Relaxed structures from a DFT study of these cases:
- an O vacancy with added 2 H near the interface of monoclinic HfO2(001) on amorphous SiO2
- an O vacancy near the interface of monoclinic HfO2(001) on amorphous SiO2

They can include metastable forms and reference structures, such as a clean host or a free molecule. Learned potentials proposed many of the starting structures, and made any amorphous part.

A periodic cell (H2Hf50O177Si39, charge -2), relaxed in r2SCAN:
268
Lattice="11.4649 0 0 0.1224 11.5557 0 0 0 26.6217" pbc="T T T"
O 0.524 4.081 0.046
O 10.495 1.83 0.095
O 2.868 8.64 0.084
O 7.925 8.842 0.097
O 3.447 11.318 0.073
O 1.148 6.731 0.18
O 6.154 4.165 0.281
O 2.763 2.296 0.488
O 9.644 5.297 0.519
O 0.576 9.316 0.502
O 7.446 0.251 0.609
O 5.432 7.019 0.744
Hf 5.668 11.412 0.711
Hf 3.525 6.78 0.976
Hf 9.983 9.022 0.977
Hf 0.774 2.233 1.228
Hf 7.755 4.49 1.233
Hf 9.113 0.79 1.406
Hf 4.734 3.194 1.39
Hf 0.13 5.584 1.589
Hf 2.406 10.1 1.552
O 3.614 4.888 1.731
Hf 6.81 7.981 1.673
O 1.194 0.319 1.761
O 8.315 2.69 1.787
O 5.853 9.728 1.872
O 10.626 7.356 1.978
O 5.473 1.438 2.344
O 7.742 6.164 2.44
O 10.128 10.688 2.379
O 0.914 3.772 2.537
O 3.292 8.359 2.554
O 10.812 1.744 2.732
O 8.607 8.67 2.693
O 6.293 4.01 2.802
O 1.7 6.277 2.784
O 3.866 10.972 2.759
O 3.549 2.853 3.219
O 10.332 5.12 3.219
O 8.142 0.565 3.271
O 1.25 9.742 3.257
O 5.883 7.582 3.476
Hf 0.219 0.013 3.663
Hf 7.148 2.301 3.701
Hf 2.617 4.617 3.704
Hf 9.49 6.979 3.707
Hf 4.839 9.357 3.753
Hf 3.976 1.057 4.045
Hf 1.779 7.934 4.135
Hf 8.668 10.3 4.097
Hf 10.861 3.357 4.171
Hf 6.317 5.684 4.172
O 1.943 0.789 4.398
O 6.655 10.038 4.432
O 8.859 3.041 4.491
O 4.321 5.378 4.452
O 11.233 7.554 4.535
O 5.872 1.325 5.02
O 10.555 10.56 5.024
O 1.323 3.638 5.093
O 8.226 5.931 5.09
O 3.654 8.255 5.142
O 11.162 1.475 5.328
O 8.954 8.398 5.318
O 4.38 10.732 5.337
O 6.607 3.789 5.369
O 2.069 6.083 5.389
O 3.603 2.047 5.904
O 10.506 4.386 5.945
O 1.366 8.979 5.895
O 8.285 11.299 5.907
O 5.947 6.593 6.005
Hf 1.597 1.744 6.309
Hf 10.846 8.623 6.329
Hf 6.282 10.953 6.305
Hf 8.481 4.062 6.367
Hf 3.927 6.351 6.383
Hf 9.911 0.416 6.723
Hf 5.329 2.76 6.745
Hf 0.782 5.065 6.809
Hf 7.692 7.338 6.782
Hf 3.107 9.643 6.761
O 2.157 11.452 7.029
O 8.989 2.24 7.114
O 4.381 4.539 7.142
O 6.716 9.127 7.07
O 11.344 6.875 7.213
O 6.209 1.032 7.642
O 10.903 10.269 7.616
O 1.666 3.349 7.71
O 8.619 5.658 7.738
O 4.005 7.943 7.743
O 0.108 1.29 7.944
O 9.34 8.21 7.944
O 4.783 10.501 7.929
O 7.025 3.613 7.97
O 2.449 5.909 8.017
O 8.835 0.073 8.497
O 2.009 9.294 8.494
O 4.303 2.436 8.56
O 11.157 4.712 8.599
O 6.638 7.015 8.575
Hf 7.921 1.859 8.902
Hf 1.099 11.115 8.88
Hf 3.336 4.232 9.019
Hf 5.662 8.779 8.956
Hf 10.219 6.549 9.052
Hf 4.717 0.577 9.297
Hf 0.15 2.918 9.404
Hf 9.385 9.793 9.358
Hf 7.09 5.21 9.489
Hf 2.486 7.522 9.496
O 2.714 0.236 9.675
O 7.394 9.495 9.719
O 9.642 2.444 9.87
O 5.124 4.908 9.867
O 0.535 7.051 9.927
O 6.592 0.807 10.233
O 11.258 10.185 10.177
O 2.033 3.177 10.31
O 8.985 5.445 10.412
O 4.391 7.774 10.38
O 0.473 1.016 10.548
O 7.34 3.205 10.477
O 5.15 10.228 10.515
O 2.827 5.611 10.605
O 9.744 8.002 10.555
H 6.641 6.735 10.998
O 4.319 1.595 11.077
O 2.059 8.853 11.095
O 8.961 10.947 11.117
O 11.241 3.92 11.249
Hf 2.314 1.212 11.537
Hf 9.149 3.694 11.588
Hf 7.077 10.38 11.627
Hf 4.938 5.908 11.687
Hf 11.506 8.222 11.702
Hf 6.14 2.167 11.781
Hf 10.74 11.547 11.804
Hf 3.813 9.457 11.876
Hf 1.573 4.63 12.02
O 7.585 8.713 12.402
O 3.018 11.151 12.378
O 5.014 3.792 12.497
Hf 8.082 6.782 12.49
O 1.45 6.87 12.547
O 11.009 9.851 12.69
O 9.637 1.635 12.802
O 7.205 0.627 12.883
O 2.525 2.886 12.852
H 6.271 6.283 13.017
O 0.682 0.661 13.147
O 7.583 3.035 13.052
O 10.428 7.053 13.118
O 3.939 7.845 13.09
O 5.456 10.47 13.09
O 9.329 4.896 13.172
O 3.315 5.418 13.27
Si 3.989 3.072 13.535
O 4.745 1.552 13.631
Si 8.246 1.672 13.63
Si 2.712 6.896 13.565
O 0.478 4.798 13.659
Si 10.589 5.608 13.925
Si 5.009 0.003 14.233
O 1.567 9.802 14.269
Si 0.805 11.27 14.441
O 8.118 6.864 14.499
O 10.758 11.027 15.043
O 3.874 3.504 15.051
O 2.223 7.354 15.066
O 3.919 10.972 15.099
O 8.189 1.646 15.265
O 6.11 0.21 15.401
Si 1.559 8.757 15.518
O 10.444 5.451 15.555
O 8.898 9.152 15.642
O 1.501 0.381 15.707
Si 8.236 7.665 15.85
O 11.466 8.628 15.937
Si 10.326 9.792 16.003
Si 6.877 1.358 16.213
Si 2.868 11.07 16.295
O 5.987 2.713 16.436
Si 4.594 3.558 16.471
O 6.766 7.816 16.489
O 2.387 9.554 16.688
O 4.779 5.129 16.798
Si 10.294 5.892 17.088
O 9.071 6.943 17.076
O 3.517 2.936 17.502
O 10.286 10.38 17.502
O 3.377 0.27 17.575
O 0.195 6.597 17.608
O 7.206 0.772 17.694
O 4.551 7.697 17.689
Si 6.055 8.322 17.817
Si 4.213 6.124 17.94
O 6.279 9.912 17.876
O 10.057 4.71 18.234
O 2.641 5.943 18.168
Si 3.063 1.656 18.354
O 1.489 1.693 18.703
Si 7.032 11.079 18.705
Si 1.237 6.379 18.805
Si 10.076 10.592 19.068
O 6.623 7.743 19.241
O 5.001 5.656 19.275
O 8.471 10.664 19.355
O 10.722 0.385 19.512
O 1.405 7.739 19.648
O 3.969 1.707 19.68
Si 10.728 4.407 19.706
O 0.665 5.217 19.778
Si 0.385 1.48 19.869
O 10.775 9.379 19.898
O 5.97 11.386 19.888
O 11.035 2.857 20.009
Si 6.14 6.455 20.081
O 7.394 5.489 20.341
Si 0.758 8.938 20.488
O 1.829 10.166 20.455
Si 4.828 0.792 20.682
O 9.8 4.876 20.954
O 1.199 1.034 21.225
O 5.84 1.741 21.497
O 5.457 6.839 21.511
O 3.695 0.006 21.575
Si 8.332 5.035 21.574
Si 2.209 11.265 21.601
O 5.21 4.209 21.985
O 0.571 8.496 22.04
O 7.742 3.614 22.157
Si 6.239 3.019 22.376
Si 5.021 5.707 22.584
O 8.292 6.207 22.716
O 1.721 10.623 23.03
O 3.527 5.844 23.115
Si 0.748 9.344 23.407
O 6.051 2.482 23.899
O 5.995 5.818 23.869
O 10.766 9.819 23.923
Si 7.377 6.611 24.015
O 10.111 0.7 24.317
O 1.687 4.683 24.349
O 7.079 8.172 24.258
O 11.231 2.975 24.409
O 8.267 10.403 24.477
O 3.526 1.429 24.575
Si 3.195 5.181 24.57
O 1.33 8.412 24.587
O 10.685 5.489 24.744
Si 9.793 10.761 24.79
Si 4.797 2.433 24.902
O 4.124 3.892 24.91
Si 0.315 4.354 25.063
Si 11.087 1.598 25.199
O 8.129 6.032 25.329
Si 7.252 9.425 25.298
O 1.12 1.036 25.629
O 3.428 6.222 25.718
O 5.925 10.219 25.707
Si 9.681 6.219 25.779
Si 2.748 1.084 25.965
O 10.128 7.733 25.978
Si 1.368 8.219 26.191
O 5.21 1.836 26.365
O 9.967 10.759 26.401

A periodic cell (H2Hf50O177Si39, charge +4), relaxed in r2SCAN:
268
Lattice="11.4649 0 0 0.1224 11.5557 0 0 0 26.6217" pbc="T T T"
O 0.538 4.091 0.003
O 10.472 1.859 0.053
O 2.899 8.65 0.051
O 7.947 8.873 0.098
O 3.431 11.323 0.067
O 1.204 6.743 0.188
O 6.098 4.162 0.263
O 2.774 2.295 0.482
O 9.659 5.296 0.54
O 0.601 9.316 0.462
O 7.44 0.276 0.59
Hf 5.674 11.406 0.593
O 5.509 7.008 0.707
Hf 3.593 6.79 0.839
Hf 10.007 9.031 0.916
Hf 0.77 2.25 1.148
Hf 7.723 4.524 1.165
Hf 9.118 0.808 1.334
Hf 4.684 3.196 1.318
Hf 0.141 5.597 1.523
Hf 2.398 10.103 1.494
Hf 6.836 8.022 1.636
O 1.176 0.32 1.748
O 3.592 4.932 1.733
O 8.276 2.717 1.772
O 5.838 9.747 1.869
O 10.647 7.378 1.992
O 5.463 1.481 2.355
O 7.755 6.183 2.442
O 10.12 10.72 2.38
O 0.912 3.785 2.502
O 3.28 8.365 2.545
O 10.805 1.771 2.698
O 8.617 8.691 2.709
O 6.284 4.066 2.782
O 1.633 6.28 2.844
O 3.829 10.98 2.771
O 3.517 2.86 3.201
O 10.33 5.129 3.218
O 1.223 9.738 3.237
O 8.122 0.575 3.253
O 5.878 7.59 3.469
Hf 0.198 0.004 3.577
Hf 7.112 2.307 3.595
Hf 2.625 4.637 3.633
Hf 9.504 6.976 3.647
Hf 4.821 9.357 3.693
Hf 3.968 1.067 3.973
Hf 8.654 10.329 4.039
Hf 10.868 3.367 4.071
Hf 6.319 5.709 4.112
Hf 1.769 7.949 4.073
O 1.923 0.797 4.393
O 8.853 3.036 4.475
O 4.321 5.399 4.485
O 6.647 10.033 4.457
O 11.222 7.566 4.571
O 5.852 1.317 5.028
O 10.532 10.547 5.032
O 1.293 3.65 5.078
O 8.217 5.931 5.115
O 3.641 8.252 5.154
O 11.124 1.472 5.31
O 6.579 3.784 5.342
O 4.359 10.734 5.338
O 2.06 6.093 5.427
O 8.933 8.398 5.369
O 3.576 2.083 5.894
O 10.495 4.407 5.934
O 1.36 9.02 5.895
O 8.271 11.319 5.926
O 5.971 6.618 6.05
Hf 1.575 1.738 6.203
Hf 8.493 4.036 6.229
Hf 6.272 10.978 6.245
Hf 3.942 6.378 6.33
Hf 10.853 8.686 6.263
Hf 5.304 2.764 6.649
Hf 9.898 0.436 6.656
Hf 0.763 5.088 6.699
Hf 7.718 7.372 6.727
Hf 3.104 9.682 6.693
O 2.127 11.474 7.04
O 8.961 2.237 7.138
O 6.732 9.13 7.126
O 4.374 4.563 7.184
O 11.349 6.908 7.236
O 10.868 10.315 7.644
O 6.184 1.079 7.67
O 1.633 3.399 7.698
O 8.647 5.657 7.791
O 4.012 7.981 7.775
O 0.077 1.336 7.94
O 7.018 3.627 7.909
O 4.789 10.529 7.932
O 2.435 5.948 8.059
O 9.358 8.21 8.052
O 2.005 9.33 8.498
O 8.815 0.089 8.555
O 4.283 2.476 8.56
O 11.118 4.736 8.633
O 6.63 6.981 8.697
Hf 7.86 1.846 8.844
Hf 1.061 11.146 8.839
Hf 3.164 4.154 8.858
Hf 5.674 8.799 8.901
Hf 10.357 6.587 8.974
Hf 7.221 5.173 9.2
Hf 4.664 0.602 9.258
Hf 9.396 9.857 9.33
Hf 0.074 2.893 9.358
Hf 2.525 7.621 9.381
O 2.681 0.267 9.666
O 7.416 9.456 9.769
O 9.539 2.539 9.874
O 0.598 7.142 9.898
O 5.223 4.913 9.996
O 11.266 10.11 10.209
O 6.571 0.718 10.295
O 1.921 3.152 10.3
H 5.429 4.009 10.29
O 4.444 7.618 10.441
O 0.393 0.997 10.536
O 7.186 3.243 10.48
O 5.106 10.169 10.502
O 2.825 5.49 10.669
O 8.51 5.498 10.762
O 9.787 7.843 10.819
O 4.307 1.647 11.047
O 2.165 8.855 11.109
O 8.959 10.844 11.193
O 11.148 3.94 11.273
Hf 2.281 1.193 11.515
Hf 7.03 10.475 11.523
Hf 9.132 3.586 11.635
Hf 4.398 5.939 11.726
Hf 0.229 8.287 11.701
Hf 6.112 2.098 11.833
Hf 10.748 11.504 11.862
Hf 3.872 9.472 11.96
Hf 1.472 4.512 12.066
O 7.229 8.432 12.269
Hf 8.8 6.914 12.439
O 3.111 11.168 12.36
O 4.992 3.875 12.476
O 1.473 6.828 12.55
O 10.988 9.786 12.714
O 9.633 1.67 12.774
O 2.549 2.862 12.823
O 7.246 0.633 12.876
O 7.6 3.053 13.042
O 0.739 0.612 13.09
O 9.397 4.963 13.149
O 3.956 7.652 13.052
O 5.551 10.447 13.097
H 6.911 8.413 13.188
O 3.209 5.364 13.336
O 10.615 7.034 13.32
O 4.808 1.555 13.58
Si 4.002 3.058 13.555
Si 8.26 1.684 13.678
O 0.508 4.686 13.745
Si 2.633 6.862 13.684
Si 10.653 5.506 14.087
Si 5.082 0.003 14.269
O 8.116 7.058 14.311
O 1.606 9.793 14.255
Si 0.887 11.292 14.46
O 10.821 11.093 14.999
O 3.88 3.465 15.054
O 2.199 7.387 15.127
O 3.976 10.944 15.059
O 8.223 1.679 15.283
O 6.191 0.239 15.384
O 8.956 9.219 15.491
O 10.403 5.313 15.642
Si 1.57 8.825 15.591
O 1.614 0.429 15.656
Si 8.28 7.75 15.779
O 11.485 8.73 15.987
Si 10.332 9.891 16.008
Si 6.907 1.389 16.274
Si 2.964 11.125 16.313
O 6.006 2.739 16.392
O 6.804 7.869 16.378
Si 4.611 3.586 16.497
O 4.78 5.173 16.704
O 2.447 9.621 16.697
O 9.14 7.01 16.945
Si 10.308 5.908 17.166
O 3.51 0.358 17.524
O 3.55 2.99 17.535
O 10.188 10.495 17.466
O 0.254 6.585 17.551
O 4.627 7.709 17.637
O 7.212 0.791 17.726
Si 6.133 8.32 17.782
O 6.378 9.906 17.839
Si 4.272 6.143 17.919
O 2.699 5.982 18.145
O 10.021 4.802 18.327
Si 3.122 1.693 18.393
O 1.545 1.646 18.689
Si 7.051 11.075 18.742
Si 1.289 6.404 18.792
Si 10.081 10.643 19.075
O 5.118 5.621 19.188
O 6.74 7.684 19.151
O 8.488 10.7 19.398
O 10.752 0.418 19.496
O 1.436 7.785 19.589
O 4.027 1.729 19.704
Si 10.776 4.44 19.764
O 0.71 5.256 19.762
O 10.809 9.393 19.803
Si 0.428 1.494 19.87
O 5.938 11.34 19.87
O 11.104 2.886 19.965
Si 6.243 6.416 20.034
O 7.498 5.472 20.348
Si 0.778 8.969 20.447
O 1.844 10.198 20.443
Si 4.856 0.775 20.708
O 9.889 4.871 21.044
O 1.224 1.058 21.233
O 5.515 6.805 21.441
O 5.915 1.685 21.504
O 3.708 0.018 21.596
Si 8.396 5.006 21.611
Si 2.224 11.281 21.604
O 5.274 4.174 21.934
O 0.552 8.521 21.995
O 7.802 3.581 22.17
Si 6.298 2.987 22.353
Si 5.06 5.676 22.508
O 8.328 6.159 22.775
O 3.554 5.791 23.022
O 1.721 10.629 23.029
Si 0.757 9.339 23.371
O 5.978 5.801 23.844
O 6.065 2.483 23.891
Si 7.369 6.56 24.026
O 10.79 9.792 23.961
O 10.119 0.698 24.285
O 1.681 4.743 24.311
O 7.111 8.129 24.275
O 11.249 2.986 24.359
O 3.524 1.407 24.547
Si 3.213 5.169 24.479
O 1.348 8.382 24.546
O 8.279 10.403 24.47
O 10.659 5.485 24.737
Si 9.808 10.764 24.762
Si 4.794 2.423 24.851
O 4.089 3.866 24.914
Si 0.318 4.368 25.006
Si 11.079 1.619 25.146
Si 7.278 9.402 25.257
O 8.086 5.992 25.395
O 3.478 6.224 25.631
O 1.109 1.085 25.662
O 5.938 10.182 25.684
Si 9.658 6.194 25.772
Si 2.749 1.09 25.931
O 10.122 7.703 26.003
Si 1.398 8.218 26.137
O 5.194 1.817 26.338
O 9.966 10.787 26.397

A periodic cell (H2Hf50O177Si39, charge +2), relaxed in r2SCAN:
268
Lattice="11.4649 0 0 0.1224 11.5557 0 0 0 26.6217" pbc="T T T"
O 0.532 4.09 0.026
O 10.478 1.852 0.08
O 2.881 8.653 0.071
O 7.936 8.855 0.102
O 3.437 11.328 0.08
O 1.18 6.742 0.193
O 6.123 4.169 0.289
O 2.773 2.301 0.501
O 9.643 5.301 0.528
O 0.587 9.317 0.49
O 7.443 0.271 0.601
Hf 5.674 11.41 0.637
O 5.47 7.019 0.731
Hf 3.557 6.789 0.897
Hf 9.993 9.027 0.947
Hf 0.77 2.246 1.187
Hf 7.74 4.508 1.211
Hf 9.116 0.8 1.37
Hf 4.701 3.199 1.357
Hf 2.396 10.106 1.523
Hf 0.127 5.594 1.551
O 3.592 4.916 1.74
Hf 6.82 8.011 1.655
O 1.176 0.322 1.763
O 8.29 2.704 1.796
O 5.842 9.747 1.881
O 10.628 7.368 1.997
O 5.46 1.465 2.361
O 10.119 10.707 2.391
O 0.901 3.784 2.521
O 7.742 6.179 2.452
O 3.278 8.365 2.555
O 10.801 1.762 2.721
O 8.607 8.685 2.718
O 6.285 4.043 2.811
O 1.648 6.284 2.824
O 3.834 10.978 2.78
O 3.526 2.863 3.223
O 10.316 5.125 3.223
O 8.122 0.567 3.268
O 1.228 9.743 3.258
O 5.876 7.593 3.481
Hf 0.195 0.007 3.619
Hf 7.122 2.301 3.649
Hf 2.609 4.633 3.665
Hf 9.489 6.978 3.682
Hf 4.822 9.36 3.722
Hf 3.965 1.065 4.005
Hf 10.844 3.363 4.114
Hf 6.31 5.706 4.141
Hf 1.761 7.946 4.099
Hf 8.654 10.318 4.072
O 1.922 0.797 4.401
O 8.837 3.041 4.502
O 4.311 5.41 4.467
O 6.643 10.033 4.465
O 11.216 7.567 4.565
O 5.852 1.324 5.038
O 10.531 10.551 5.042
O 1.285 3.644 5.084
O 8.209 5.934 5.117
O 3.635 8.256 5.155
O 11.125 1.47 5.325
O 4.36 10.732 5.348
O 6.577 3.796 5.379
O 2.049 6.087 5.407
O 8.935 8.394 5.378
O 3.579 2.059 5.909
O 10.477 4.396 5.947
O 1.355 8.99 5.916
O 8.266 11.321 5.924
O 5.952 6.617 6.046
Hf 1.573 1.736 6.241
Hf 8.466 4.059 6.309
Hf 3.922 6.377 6.341
Hf 10.844 8.644 6.313
Hf 6.269 10.973 6.277
Hf 9.892 0.423 6.685
Hf 5.302 2.771 6.689
Hf 0.743 5.085 6.73
Hf 3.099 9.666 6.723
Hf 7.702 7.355 6.761
O 2.124 11.456 7.04
O 8.961 2.244 7.14
O 4.33 4.55 7.133
O 6.731 9.138 7.128
O 11.309 6.874 7.231
O 10.868 10.295 7.647
O 6.189 1.073 7.673
O 1.629 3.375 7.691
O 8.608 5.668 7.78
O 4.003 7.966 7.776
O 0.083 1.308 7.944
O 4.782 10.528 7.935
O 7.012 3.647 7.985
O 2.407 5.953 8.03
O 9.35 8.201 8.055
O 8.798 0.079 8.533
O 2.004 9.309 8.515
O 4.277 2.475 8.56
O 11.147 4.716 8.624
O 6.638 7.008 8.675
Hf 7.884 1.875 8.87
Hf 3.174 4.194 8.878
Hf 5.666 8.802 8.924
Hf 1.072 11.125 8.859
Hf 10.271 6.533 9.045
Hf 4.679 0.614 9.268
Hf 9.387 9.841 9.344
Hf 0.108 2.888 9.363
Hf 7.208 5.239 9.386
Hf 2.503 7.576 9.43
O 2.698 0.267 9.664
O 5.128 4.791 9.846
O 7.4 9.478 9.787
O 9.593 2.459 9.878
O 0.547 7.109 9.931
H 5.333 3.871 10.073
O 11.257 10.112 10.205
O 6.589 0.789 10.288
O 1.975 3.16 10.286
O 4.443 7.684 10.406
O 0.438 0.983 10.536
O 7.273 3.287 10.529
O 8.972 5.429 10.465
O 5.114 10.22 10.502
O 2.894 5.542 10.613
O 9.688 7.914 10.787
O 4.331 1.647 11.057
O 2.132 8.85 11.12
O 8.966 10.912 11.165
O 11.229 3.861 11.274
Hf 2.305 1.213 11.517
Hf 7.034 10.544 11.522
Hf 9.198 3.588 11.613
Hf 4.657 5.983 11.693
Hf 0.152 8.249 11.723
Hf 10.764 11.514 11.843
Hf 6.14 2.161 11.851
Hf 3.854 9.481 11.919
Hf 1.552 4.57 12.018
Hf 8.56 6.894 12.325
O 7.397 8.673 12.413
O 3.097 11.178 12.363
O 5.022 3.853 12.477
O 1.505 6.847 12.552
O 11.01 9.813 12.718
O 9.66 1.655 12.793
O 2.555 2.889 12.819
O 7.248 0.651 12.891
O 4.032 7.687 13.013
O 0.735 0.638 13.107
O 7.636 3.055 13.064
O 9.363 4.953 13.097
O 5.529 10.482 13.086
O 10.552 7.024 13.174
O 3.31 5.38 13.297
H 7.033 8.645 13.311
Si 4.005 3.094 13.543
O 4.802 1.578 13.596
Si 2.721 6.868 13.621
Si 8.284 1.689 13.678
O 0.508 4.732 13.665
Si 10.634 5.542 13.969
O 1.63 9.815 14.244
Si 5.068 0.028 14.252
O 8.1 7.011 14.284
Si 0.885 11.297 14.453
O 10.833 11.066 15.029
O 3.876 3.475 15.056
O 2.292 7.404 15.077
O 3.975 10.965 15.071
O 8.238 1.665 15.29
O 6.178 0.244 15.383
Si 1.609 8.81 15.542
O 8.973 9.166 15.474
O 10.422 5.357 15.55
O 1.6 0.432 15.668
Si 8.271 7.704 15.734
O 11.518 8.67 15.924
Si 10.357 9.822 15.979
Si 6.91 1.388 16.254
Si 2.95 11.122 16.306
O 6.018 2.745 16.395
O 6.803 7.875 16.358
Si 4.62 3.586 16.482
O 4.789 5.171 16.713
O 2.441 9.614 16.686
O 9.096 6.952 16.926
Si 10.296 5.878 17.086
O 3.484 0.341 17.54
O 3.567 2.987 17.533
O 0.212 6.582 17.539
O 10.21 10.367 17.468
O 4.616 7.713 17.613
O 7.207 0.792 17.717
Si 6.126 8.317 17.754
O 6.364 9.904 17.839
Si 4.244 6.152 17.895
O 2.667 5.997 18.103
O 10.026 4.741 18.238
Si 3.118 1.695 18.38
O 1.539 1.683 18.677
Si 7.048 11.077 18.725
Si 1.253 6.385 18.762
O 6.711 7.679 19.138
Si 10.082 10.6 19.056
O 5.047 5.644 19.2
O 10.767 0.384 19.43
O 8.488 10.695 19.376
O 1.392 7.742 19.605
O 4.013 1.727 19.702
Si 10.746 4.405 19.695
O 0.691 5.207 19.711
Si 0.414 1.477 19.835
O 11.056 2.852 19.949
O 10.785 9.38 19.857
O 5.947 11.351 19.869
Si 6.196 6.422 20.023
O 7.44 5.455 20.316
O 1.839 10.157 20.443
Si 0.761 8.937 20.468
Si 4.846 0.775 20.699
O 9.844 4.866 20.959
O 1.205 1.029 21.199
O 5.492 6.812 21.442
O 5.887 1.693 21.512
O 3.697 0.003 21.576
Si 8.366 5.011 21.566
Si 2.211 11.26 21.588
O 5.248 4.182 21.948
O 0.557 8.497 22.02
O 7.779 3.591 22.151
Si 6.276 2.996 22.36
Si 5.048 5.689 22.522
O 8.316 6.181 22.713
O 1.711 10.625 23.02
O 3.551 5.814 23.058
Si 0.748 9.339 23.386
O 5.995 5.818 23.832
O 6.064 2.487 23.896
O 10.776 9.803 23.948
Si 7.386 6.588 23.992
O 10.122 0.7 24.308
O 1.697 4.708 24.332
O 7.111 8.153 24.254
O 11.238 2.989 24.387
Si 3.217 5.179 24.516
O 8.273 10.412 24.484
O 3.526 1.428 24.569
O 1.337 8.4 24.57
O 10.688 5.5 24.744
Si 9.803 10.765 24.781
Si 4.802 2.435 24.877
O 4.12 3.888 24.924
Si 0.326 4.366 25.033
Si 11.081 1.618 25.177
O 8.117 6.013 25.335
Si 7.27 9.409 25.273
O 1.115 1.081 25.667
O 3.458 6.233 25.667
O 5.934 10.191 25.701
Si 9.669 6.209 25.769
Si 2.752 1.098 25.956
O 10.128 7.719 26.001
Si 1.381 8.223 26.165
O 5.205 1.831 26.356
O 9.966 10.777 26.408
